Relaxed surfaces of Ti10C12Ta5 (R3)

Miller indices refer to the conventional cell with roughly a = 5.4 Å, c = 37.0 Å. A slab's termination, or an adsorbate's site, needn't be the most stable one. Unless it was free, the lattice is the bulk crystal's, which may come from another functional.

A (2-1-19) slab (60 C, 25 Ta and 50 Ti atoms), relaxed in r2SCAN with the first 27 atoms held:
135
Lattice="9.2757 0 0 -1.5459 14.7137 0 0 0 24.4762" pbc="T T F"
Ta 0 8.131 11.937
Ta 3.091 8.132 11.938
Ta 6.185 8.132 11.939
C 1.55 9.61 12.037
C 4.638 9.614 12.043
C 7.725 9.609 12.037
Ti 0 11.214 12.06
Ti 3.092 11.211 12.062
Ti 6.184 11.211 12.062
C 1.545 12.697 12.158
C 4.638 12.699 12.159
C 7.731 12.697 12.158
Ti 0.001 14.226 12.227
Ti 3.092 14.227 12.228
Ti 6.183 14.226 12.227
C 0 1.048 12.293
C 3.092 1.047 12.293
C 6.184 1.048 12.293
Ti 1.542 2.527 12.391
Ti 4.638 2.531 12.396
Ti 7.733 2.527 12.391
C 0 4.135 12.41
C 3.093 4.136 12.411
C 6.183 4.136 12.411
Ta 1.546 5.601 12.522
Ti 4.638 5.573 12.539
Ta 7.73 5.601 12.522
Ta 3.074 5.32 7.549
Ta 6.202 5.319 7.549
C 1.547 6.718 7.479
C 4.638 6.71 7.488
C 7.73 6.719 7.479
Ta 0 5.304 7.555
Ti 0 8.365 7.699
Ti 3.09 8.368 7.699
Ti 6.186 8.367 7.699
C 1.546 9.813 7.654
C 4.638 9.811 7.657
C 7.73 9.813 7.654
C 1.546 12.872 7.801
C 4.639 12.872 7.799
C 7.73 12.872 7.799
C 0 1.234 7.865
C 3.089 1.221 7.882
C 6.187 1.221 7.883
Ti 0 11.347 7.855
Ti 6.185 11.349 7.855
Ti 3.091 11.351 7.854
Ti 4.638 2.595 8.049
Ti 0.002 14.323 7.979
Ti 3.092 14.329 7.979
Ti 6.181 14.323 7.979
Ta 1.558 2.631 8.051
Ta 7.718 2.631 8.052
Ta 1.544 6.682 9.719
Ta 4.637 6.682 9.716
Ta 7.732 6.682 9.719
C 0 8.193 9.787
C 3.089 8.19 9.782
C 6.186 8.19 9.782
Ti 1.547 9.755 9.866
Ti 4.638 9.758 9.864
Ti 7.729 9.756 9.866
C 0 11.265 9.914
C 3.092 11.265 9.913
C 6.184 11.265 9.914
Ti 1.546 12.776 10.017
Ti 4.638 12.776 10.018
Ti 7.729 12.777 10.018
C -0.001 14.314 10.047
C 3.092 14.315 10.046
C 6.185 14.313 10.047
C 1.547 2.67 10.149
C 7.729 2.67 10.149
Ti 0 1.079 10.173
Ti 3.101 1.08 10.165
Ti 6.175 1.079 10.165
C 4.638 2.674 10.158
Ti 0 4.125 10.27
Ta 3.093 4.153 10.252
Ta 6.182 4.153 10.252
Ta 1.547 9.572 14.209
Ta 4.638 9.576 14.209
Ta 7.73 9.572 14.209
C 0 11.077 14.303
C 3.086 11.078 14.303
C 6.19 11.078 14.303
Ti 1.545 12.664 14.282
Ti 4.638 12.668 14.281
Ti 7.731 12.664 14.282
Ti 0 0.967 14.435
Ti 3.091 0.966 14.435
Ti 6.184 0.967 14.435
C 0 14.143 14.409
C 3.093 14.144 14.408
C 6.183 14.143 14.408
C 1.546 2.479 14.538
C 4.638 2.48 14.537
C 7.73 2.479 14.538
Ti 0 3.985 14.591
Ti 3.096 3.982 14.583
Ti 6.18 3.982 14.583
C 1.545 5.559 14.664
C 4.638 5.556 14.666
C 7.731 5.559 14.664
Ti 0 7.022 14.749
Ta 3.097 7.049 14.735
Ta 6.179 7.05 14.735
Ta 0 11.105 16.413
Ta 3.087 11.123 16.409
Ta 6.189 11.122 16.41
Ti 0 14.138 16.48
Ti 3.091 14.143 16.481
Ti 6.185 14.142 16.482
Ti 1.547 2.399 16.597
Ti 4.638 2.401 16.599
Ti 7.729 2.4 16.597
C 1.547 12.521 16.604
C 4.638 12.521 16.613
C 7.729 12.521 16.604
C 0 0.873 16.659
C 3.091 0.873 16.657
C 6.184 0.874 16.657
Ti 1.545 5.382 16.745
Ti 7.731 5.383 16.745
C 0 3.937 16.793
C 3.093 3.934 16.798
C 6.183 3.934 16.797
Ti 4.638 5.377 16.753
C 3.083 7.033 16.932
C 6.193 7.033 16.932
Ta 1.548 8.434 16.893
Ti 4.638 8.401 16.941
Ta 7.728 8.434 16.894
C 0 7.045 16.956

A (2 -1 -1 12) slab (72 C, 30 Ta and 60 Ti atoms), relaxed in r2SCAN with the first 54 atoms held:
162
Lattice="9.2757 0 0 3.0919 16.3304 0 0 0 26.1025" pbc="T T F"
Ta 3.092 0.217 11.493
Ta 6.184 0.217 11.493
Ti 9.276 0.192 11.514
C 4.637 15.081 11.584
C 7.73 15.08 11.584
C 10.822 15.081 11.584
Ti 3.092 13.489 11.79
Ti 6.187 13.485 11.786
Ti 9.272 13.485 11.786
C 4.638 12.006 11.891
C 7.73 12.006 11.891
C 10.822 12.005 11.892
Ti 3.092 10.477 12.038
Ti 6.183 10.476 12.037
Ti 9.276 10.476 12.037
C 4.638 8.954 12.18
C 7.731 8.952 12.178
C 10.82 8.952 12.178
Ti 3.092 7.467 12.288
Ti 6.184 7.466 12.288
Ti 9.276 7.469 12.285
C 1.55 5.877 12.483
C 4.638 5.882 12.489
C 7.725 5.877 12.483
Ta 3.091 4.4 12.588
Ta 6.185 4.4 12.589
Ta 9.276 4.399 12.587
Ti 4.638 1.948 13.535
Ta 1.546 1.973 13.514
Ta 7.73 1.973 13.514
C 3.093 0.507 13.606
C 6.183 0.507 13.606
C 9.276 0.506 13.605
Ti 4.634 15.241 13.807
Ti 7.73 15.245 13.812
Ti 10.825 15.241 13.807
C 3.092 13.762 13.912
C 6.184 13.761 13.913
C 9.276 13.762 13.913
Ti 4.639 12.233 14.059
Ti 7.729 12.233 14.059
Ti 10.821 12.232 14.058
C 3.093 10.709 14.2
C 6.183 10.709 14.2
C 9.276 10.71 14.201
Ti 4.638 9.226 14.307
Ti 7.73 9.223 14.309
Ti 10.822 9.223 14.309
C 3.088 7.633 14.504
C 6.188 7.633 14.505
C 9.276 7.638 14.51
Ta 1.547 6.156 14.61
Ta 4.638 6.155 14.608
Ta 7.728 6.156 14.61
C 4.65 11.624 7.509
C 7.729 11.629 7.505
C 10.809 11.625 7.508
Ti 3.092 12.965 7.549
Ta 6.17 12.984 7.557
Ta 9.289 12.983 7.556
C 4.637 8.536 7.834
C 7.73 8.536 7.834
C 10.822 8.536 7.836
Ti 3.092 9.972 7.824
Ti 6.182 9.965 7.827
Ti 9.277 9.965 7.828
C 1.545 5.465 8.108
C 4.638 5.464 8.112
C 7.731 5.465 8.109
Ti 3.091 7 8.102
Ti 6.184 6.998 8.103
Ti 9.276 6.998 8.103
C 1.55 2.349 8.367
C 4.638 2.345 8.378
C 7.726 2.349 8.367
Ti 3.092 4.02 8.36
Ti 6.184 4.019 8.36
Ti 9.276 4.023 8.359
Ta 9.276 0.947 8.617
Ta 3.077 0.952 8.605
Ta 6.199 0.952 8.606
Ta 4.632 14.828 9.479
Ti 7.73 14.789 9.512
Ta 10.827 14.827 9.479
C 3.092 13.337 9.555
C 6.189 13.321 9.56
C 9.27 13.321 9.559
Ti 4.626 11.739 9.802
Ti 7.729 11.735 9.812
Ti 10.833 11.74 9.803
C 3.092 10.26 9.857
C 6.183 10.253 9.864
C 9.276 10.253 9.864
Ti 4.638 8.723 10.055
Ti 7.729 8.723 10.056
Ti 10.821 8.723 10.054
C 3.093 7.214 10.151
C 6.183 7.213 10.151
C 9.276 7.214 10.152
Ti 1.547 5.707 10.31
Ti 4.637 5.71 10.308
Ti 7.729 5.707 10.31
C 3.09 4.138 10.444
C 6.186 4.137 10.444
C 9.276 4.142 10.449
Ta 1.544 2.634 10.59
Ta 4.637 2.633 10.586
Ta 7.731 2.634 10.59
Ta 3.096 3.731 15.511
Ta 6.18 3.731 15.511
Ti 9.276 3.705 15.526
C 1.545 2.244 15.643
C 4.638 2.241 15.646
C 7.731 2.244 15.644
Ti 3.096 0.667 15.781
Ti 6.179 0.667 15.781
Ti 9.276 0.671 15.788
C 4.638 15.498 15.94
C 7.73 15.499 15.938
C 10.821 15.498 15.94
Ti 3.092 13.99 16.04
Ti 6.183 13.989 16.039
Ti 9.276 13.989 16.039
C 4.638 12.46 16.231
C 7.73 12.459 16.232
C 10.821 12.459 16.231
Ti 3.093 10.981 16.287
Ti 6.183 10.98 16.286
Ti 9.275 10.98 16.287
C 4.638 9.407 16.525
C 7.727 9.402 16.525
C 10.824 9.401 16.526
Ta 3.093 7.893 16.629
Ta 6.183 7.892 16.63
Ta 9.276 7.878 16.64
Ta 1.547 5.425 17.471
Ti 4.638 5.4 17.516
Ta 7.729 5.425 17.472
Ti 1.545 2.36 17.726
Ti 4.638 2.355 17.737
Ti 7.731 2.36 17.726
C 3.084 4.025 17.689
C 6.192 4.025 17.689
C 9.276 4.04 17.706
C 3.092 0.919 17.983
C 6.183 0.919 17.983
C 9.276 0.921 17.978
Ti 4.639 15.712 17.99
Ti 7.73 15.713 17.99
Ti 10.82 15.712 17.99
Ti 4.638 12.748 18.27
Ti 7.729 12.747 18.27
Ti 10.822 12.746 18.27
C 3.091 14.181 18.261
C 6.183 14.18 18.261
C 9.276 14.179 18.262
Ta 4.638 9.717 18.545
Ta 7.727 9.712 18.544
Ta 10.824 9.713 18.544
C 3.091 11.098 18.596
C 6.185 11.097 18.597
C 9.276 11.091 18.597
